Relaxed structures: I4/mmm Pt2Si(100) on C2/m CuAl(001)

2 cells of Pt2Si(100) on 2 of CuAl(001), with [010] along [010]; the film is strained by +3.2% and +0.2% in the plane and −2.0% along its normal. The learned potential PET-MAD placed the film on the substrate, for up to three pairs of terminations. DFT then relaxed up to 6 Å on each side of the interface, with the rest of the substrate held and the rest of the film rigid, and the same atoms of each slab alone.

The interface (30 Al, 30 Cu, 24 Pt and 12 Si atoms), relaxed in r2SCAN+rVV10:
96
Lattice="4.0622 0 0 0 11.932 0 0 0 40.32" pbc="T T F"
Cu 4.061 2.421 6.798
Cu 2.027 4.031 6.846
Cu 2.03 8.387 6.798
Cu 4.058 9.997 6.846
Al 4.059 0.181 7.925
Al 2.028 6.147 7.925
Al 2.029 2.011 7.997
Al 4.06 7.977 7.997
Al 4.056 4.26 8.334
Al 2.025 10.226 8.334
Cu 2.03 0.346 9.665
Cu 4.06 1.959 9.662
Cu 4.061 6.312 9.665
Cu 2.029 7.925 9.662
Al 2.03 2.704 10.938
Cu 4.059 4.131 10.927
Al 2.031 5.558 10.885
Al 4.061 8.67 10.938
Cu 2.028 10.097 10.927
Al 4.062 11.524 10.885
Cu 2.031 0.349 12.192
Cu 0 6.315 12.192
Cu 0 1.987 12.26
Cu 2.031 7.953 12.26
Al 0 4.069 13.504
Al 2.031 10.035 13.504
Al 0 0.113 13.719
Al 2.031 6.079 13.719
Al 2.031 2.123 13.935
Al 0 8.088 13.935
Cu 2.031 4.204 15.179
Cu 0 5.842 15.246
Cu 0 10.17 15.179
Cu 2.031 11.808 15.246
Al 0 0.62 16.55
Cu 2.031 2.064 16.524
Al 0 3.508 16.498
Al 2.031 6.586 16.55
Cu 0 8.03 16.524
Al 2.031 9.474 16.498
Cu 2.023 4.181 17.849
Cu 4.055 5.827 17.83
Cu 0.001 10.236 17.8
Cu 2.035 11.885 17.854
Al 4.049 7.939 19.038
Al 2.031 1.933 19.247
Al 4.05 3.898 19.303
Al 2.056 10.133 19.424
Al 0.028 0.117 19.525
Al 2.019 5.955 19.504
Cu 2.023 8.033 20.544
Cu 0.018 9.756 20.703
Cu 2.012 3.794 20.794
Cu 4.04 2.133 21.05
Cu 3.224 11.799 21.809
Al 4.049 4.687 21.869
Cu 2.021 6.145 22.074
Al 4.058 7.765 22.144
Al 2.033 9.64 22.23
Al 2.046 2.086 22.813
Pt 0.041 9.827 23.739
Pt 0.105 0.747 24.018
Pt 4.039 3.4 24.005
Pt 0.001 6.192 23.986
Si 2.087 11.335 24.012
Si 2.029 4.867 24.095
Si 0.017 8.105 25.549
Pt 2.057 9.547 25.742
Pt 2.037 6.587 25.852
Pt 2.054 0.625 26.031
Pt 2.031 3.499 26.02
Si 0.011 2.041 26.114
Pt 0.014 9.458 27.715
Si 2.034 5.122 27.824
Pt 0.005 6.603 27.751
Si 2.042 10.912 27.801
Pt 0.009 0.44 27.899
Pt 0.004 3.665 27.889
Pt 2.037 0.583 29.739
Si 0.006 2.061 29.746
Pt 2.036 3.539 29.74
Pt 2.037 6.549 29.739
Si 0.006 8.027 29.746
Pt 2.036 9.505 29.74
Pt 0.004 0.528 31.635
Pt 0.004 3.594 31.634
Pt 0.004 6.494 31.635
Pt 0.004 9.56 31.634
Si 2.036 5.046 31.747
Si 2.036 11.012 31.747
Pt 2.033 0.685 33.508
Pt 2.033 3.437 33.504
Pt 2.033 6.651 33.508
Pt 2.033 9.403 33.504
Si 0.003 2.062 33.601
Si 0.003 8.028 33.601

The strained slab of I4/mmm Pt2Si(100) alone (24 Pt and 12 Si atoms), relaxed in r2SCAN+rVV10:
36
Lattice="4.0622 0 0 0 11.932 0 0 0 23.04" pbc="T T F"
Si 2.032 5 6.64
Si 2.032 10.966 6.64
Pt 0.001 0.38 6.792
Pt 0.001 3.655 6.792
Pt 0.001 6.346 6.792
Pt 0.001 9.621 6.792
Pt 2.032 0.564 8.65
Si 0.001 2.017 8.554
Pt 2.032 3.471 8.649
Pt 2.032 6.529 8.65
Si 0.001 7.983 8.554
Pt 2.032 9.437 8.649
Pt 0.001 0.522 10.549
Pt 0.001 3.512 10.55
Si 2.032 5 10.541
Pt 0.001 6.488 10.549
Pt 0.001 9.478 10.55
Si 2.032 10.966 10.541
Pt 2.033 0.539 12.478
Si 0.002 2.017 12.485
Pt 2.032 3.495 12.479
Pt 2.033 6.505 12.478
Si 0.002 7.983 12.485
Pt 2.032 9.461 12.479
Pt 0 0.484 14.375
Pt 0 3.55 14.373
Pt 0 6.45 14.375
Pt 0 9.516 14.373
Si 2.032 5.002 14.487
Si 2.032 10.968 14.487
Pt 2.029 0.641 16.247
Pt 2.029 3.394 16.243
Pt 2.029 6.607 16.247
Pt 2.029 9.36 16.243
Si 4.061 2.018 16.341
Si 4.061 7.984 16.341

The interface (30 Al, 30 Cu, 24 Pt and 12 Si atoms), relaxed in r2SCAN+rVV10:
96
Lattice="4.0622 0 0 0 11.932 0 0 0 40.32" pbc="T T F"
Cu 4.055 0.29 6.963
Al 2.024 1.685 6.957
Cu 2.024 6.256 6.963
Al 4.056 7.652 6.957
Al 4.056 4.882 7.102
Al 2.025 10.848 7.102
Cu 4.058 2.494 8.108
Cu 2.026 8.46 8.108
Cu 2.026 4.038 8.154
Cu 4.057 10.004 8.154
Al 0 0.186 9.45
Al 2.031 6.152 9.45
Al 2.03 2.207 9.695
Al 4.061 8.173 9.695
Al 4.058 4.18 9.94
Al 2.027 10.146 9.94
Cu 2.03 0.324 11.156
Cu 4.061 1.933 11.189
Cu 4.061 6.29 11.156
Cu 2.03 7.899 11.189
Al 2.031 5.571 12.444
Al 0 11.537 12.444
Al 2.031 2.684 12.496
Cu 0 4.128 12.47
Al 0 8.65 12.496
Cu 2.031 10.094 12.47
Cu 2.031 0.349 13.748
Cu 0 6.315 13.748
Cu 0 1.987 13.816
Cu 2.031 7.953 13.816
Al 0 4.069 15.06
Al 2.031 10.035 15.06
Al 0 0.113 15.275
Al 2.031 6.079 15.275
Al 2.031 2.123 15.491
Al 0 8.088 15.491
Cu 2.031 4.204 16.735
Cu 0 10.17 16.735
Cu 0 5.842 16.802
Cu 2.031 11.808 16.802
Al 0 0.411 18.012
Al 0 3.682 17.973
Cu 2.031 2.072 18.074
Cu 0 8.004 18.123
Al 2.031 9.544 18.144
Al 2.032 6.447 18.209
Cu 0.001 10.236 19.48
Cu 0.001 5.736 19.554
Cu 2.031 0.193 19.67
Cu 2.032 3.923 19.773
Al 4.06 2.06 19.925
Al 0.001 7.88 20.706
Al 2.032 10.086 20.927
Al 2.032 5.99 21.11
Al 0 0.083 21.529
Cu 2.029 1.902 21.507
Al 0.002 4.107 21.521
Cu 2.032 8.11 22.241
Cu 0.001 9.698 22.215
Cu 2.033 3.973 22.824
Pt 0.001 2.323 23.562
Si 2.033 0.766 23.754
Pt 0.002 5.11 23.888
Si 2.033 6.508 23.922
Pt 0.002 7.89 23.931
Pt 0.002 11.492 23.964
Si 0.002 9.621 25.603
Pt 2.033 2.154 25.702
Si 0.002 3.579 25.747
Pt 2.033 5.051 25.833
Pt 2.033 8.145 25.786
Pt 2.033 11.101 25.769
Si 2.033 0.624 27.68
Pt 0.002 2.09 27.664
Pt 0.002 5.121 27.698
Si 2.033 6.629 27.69
Pt 0.002 8.113 27.661
Pt 0.002 11.073 27.664
Pt 2.033 2.14 29.601
Si 0.003 3.619 29.608
Pt 2.033 5.096 29.602
Pt 2.033 8.106 29.601
Si 0.003 9.585 29.608
Pt 2.033 11.062 29.602
Pt 0.001 2.085 31.498
Pt 0 5.151 31.496
Pt 0.001 8.051 31.498
Pt 0 11.117 31.496
Si 2.033 0.637 31.61
Si 2.033 6.603 31.61
Pt 2.03 2.243 33.37
Pt 2.03 4.995 33.366
Pt 2.03 8.209 33.37
Pt 2.03 10.961 33.366
Si 0 3.62 33.464
Si 0 9.586 33.464

The interface (30 Al, 30 Cu, 24 Pt and 12 Si atoms), relaxed in r2SCAN+rVV10:
96
Lattice="4.0622 0 0 0 11.932 0 0 0 40.32" pbc="T T F"
Al 4.059 0.045 6.881
Al 2.025 2.29 6.89
Al 2.028 6.011 6.881
Al 4.056 8.256 6.89
Al 4.056 4.137 7.245
Al 2.025 10.103 7.245
Cu 2.03 0.354 8.445
Cu 4.061 6.32 8.445
Cu 4.059 1.963 8.482
Cu 2.028 7.929 8.482
Al 2.029 2.708 9.791
Cu 4.058 4.15 9.822
Al 2.03 5.584 9.756
Al 4.06 8.674 9.791
Cu 2.027 10.116 9.822
Al 4.061 11.55 9.756
Cu 2.029 0.366 11.081
Cu 4.06 1.979 11.105
Cu 4.06 6.332 11.081
Cu 2.029 7.945 11.105
Al 0 4.069 12.352
Al 2.031 10.035 12.352
Al 0 0.113 12.568
Al 2.031 6.079 12.568
Al 2.031 2.123 12.783
Al 0 8.088 12.783
Cu 2.031 4.204 14.027
Cu 0 10.17 14.027
Cu 0 5.842 14.095
Cu 2.031 11.808 14.095
Al 0 3.508 15.347
Al 2.031 9.474 15.347
Al 0 0.62 15.398
Cu 2.031 2.064 15.373
Al 2.031 6.586 15.398
Cu 0 8.03 15.373
Cu 2.031 4.252 16.651
Cu 0 5.889 16.718
Cu 0 10.218 16.651
Cu 2.031 11.855 16.718
Al 4.058 8.002 17.899
Al 2.028 1.96 18.021
Al 4.059 3.967 18.185
Al 2.029 10.039 18.19
Al 2.031 6.011 18.322
Al 4.059 0.044 18.494
Cu 2.027 8.104 19.482
Cu 2.025 3.744 19.674
Cu 4.055 9.752 19.727
Cu 4.056 2.114 19.778
Al 0 7.383 20.739
Cu 2.023 5.963 20.795
Al 4.053 4.626 20.924
Al 2.02 10.382 20.995
Cu 4.061 11.924 21.182
Al 2.018 1.525 21.322
Cu 2.042 8.052 21.883
Cu 2.015 4.077 22.241
Cu 4.039 2.609 22.283
Cu 4.031 9.571 22.439
Pt 2.055 11.534 23.161
Pt 1.943 6.12 23.799
Si 4.06 0.874 23.851
Si 3.974 7.431 23.891
Pt 1.992 2.295 23.974
Pt 1.934 8.92 24.123
Si 1.953 4.265 25.474
Pt 3.996 2.752 25.747
Pt 3.975 5.708 25.71
Pt 3.961 8.795 25.942
Pt 3.938 11.672 25.886
Si 1.909 10.343 25.95
Si 3.959 1.373 27.719
Pt 1.944 2.846 27.656
Pt 1.937 5.722 27.654
Si 3.966 7.184 27.713
Pt 1.932 8.695 27.78
Pt 1.917 11.858 27.798
Pt 3.961 2.806 29.648
Pt 3.961 5.762 29.649
Pt 3.961 8.772 29.648
Pt 3.961 11.728 29.649
Si 1.931 4.285 29.654
Si 1.931 10.25 29.654
Pt 1.929 2.751 31.544
Pt 1.929 5.817 31.543
Pt 1.929 8.717 31.544
Pt 1.929 11.783 31.543
Si 3.961 1.303 31.656
Si 3.961 7.269 31.656
Pt 3.958 2.909 33.416
Pt 3.958 5.661 33.413
Pt 3.958 8.874 33.416
Pt 3.958 11.627 33.413
Si 1.928 4.285 33.51
Si 1.928 10.251 33.51
